Relaxed surfaces of Na2Si7As6 (P21/m)

Miller indices refer to the conventional cell with roughly a = 13.6 Å, b = 3.7 Å, c = 14.1 Å, beta = 99.1°. A slab's termination, or an adsorbate's site, needn't be the most stable one. Unless it was free, the lattice is the bulk crystal's, which may come from another functional.

A (001) slab (12 As, 4 Na and 14 Si atoms), relaxed in r2SCAN+rVV10:
30
Lattice="3.6645 0 0 0 13.5621 0 0 0 26.8697" pbc="T T F"
As 2.748 9.713 7.284
As 0.916 13.148 7.462
Si 0.916 10.841 8.166
Na 0.916 7.68 8.524
As 0.916 3.712 8.787
Si 2.748 0.145 8.857
Si 2.748 2.395 9.544
As 0.916 10.849 10.61
Si 0.916 5.067 10.762
As 2.748 6.524 10.83
Si 2.748 12.336 10.807
Si 2.748 2.342 11.921
Na 0.916 8.36 12.36
Si 2.748 0.139 12.742
As 0.916 3.639 12.677
Si 0.916 13.423 14.127
As 2.748 9.924 14.193
Na 2.748 5.202 14.51
Si 0.916 11.22 14.949
As 0.916 7.038 16.04
Si 0.916 1.226 16.063
Si 2.748 8.495 16.108
As 2.748 2.713 16.26
Si 0.916 11.167 17.326
Si 0.916 13.417 18.013
As 2.748 9.85 18.083
Na 2.748 5.882 18.346
Si 2.748 2.721 18.704
As 2.748 0.414 19.408
As 0.916 3.849 19.586

A (10-2) slab (24 As, 8 Na and 28 Si atoms), relaxed in r2SCAN+rVV10 with the first 36 atoms held:
60
Lattice="3.6645 0 0 0 28.2276 0 0 0 33.1842" pbc="T T F"
Na 2.748 24.978 11.891
As 2.748 0.839 12.131
Si 0.916 4.363 12.602
Si 2.748 4.767 13.953
As 2.748 21.954 14.039
As 0.916 8.29 14.424
As 0.916 25.389 14.451
Na 0.916 12.378 14.664
As 2.748 17.717 14.887
Na 2.748 27.707 14.868
Si 2.748 6.895 14.988
Si 2.748 24.095 15.116
Si 0.916 21.187 15.344
As 0.916 1.738 15.695
Si 2.748 3.239 15.737
Si 0.916 18.892 15.829
Si 0.916 9.472 16.544
As 0.916 14.631 16.547
As 2.748 10.894 16.637
Si 2.748 16.054 16.64
Si 2.748 6.634 17.355
Si 0.916 22.286 17.447
As 2.748 23.787 17.489
Si 2.748 4.338 17.84
Si 0.916 1.431 18.068
Si 0.916 18.63 18.196
As 0.916 7.808 18.297
Na 0.916 26.045 18.316
Na 2.748 13.147 18.52
As 2.748 0.136 18.733
As 2.748 17.235 18.761
As 0.916 3.572 19.145
Si 0.916 20.759 19.231
Si 2.748 21.163 20.583
As 0.916 24.686 21.053
Na 0.916 0.547 21.293
As 2.748 5.529 7.406
As 0.916 9.068 7.859
As 2.748 1.221 8.299
Si 2.748 7.729 8.405
Si 0.916 4.74 8.69
Si 0.916 2.438 9.196
As 0.916 26.368 9.899
Si 2.748 27.795 10.06
Na 0.916 9.527 10.662
Si 0.916 5.844 10.793
As 2.748 7.318 10.824
Si 0.916 2.223 11.57
Si 2.748 23.302 21.614
As 0.916 18.207 22.361
Si 2.748 19.681 22.391
Na 2.748 15.998 22.522
Si 0.916 25.958 23.124
As 2.748 27.385 23.285
Si 2.748 23.087 23.988
Si 2.748 20.785 24.494
Si 0.916 17.797 24.78
As 0.916 24.304 24.886
As 2.748 16.457 25.325
As 0.916 19.996 25.778
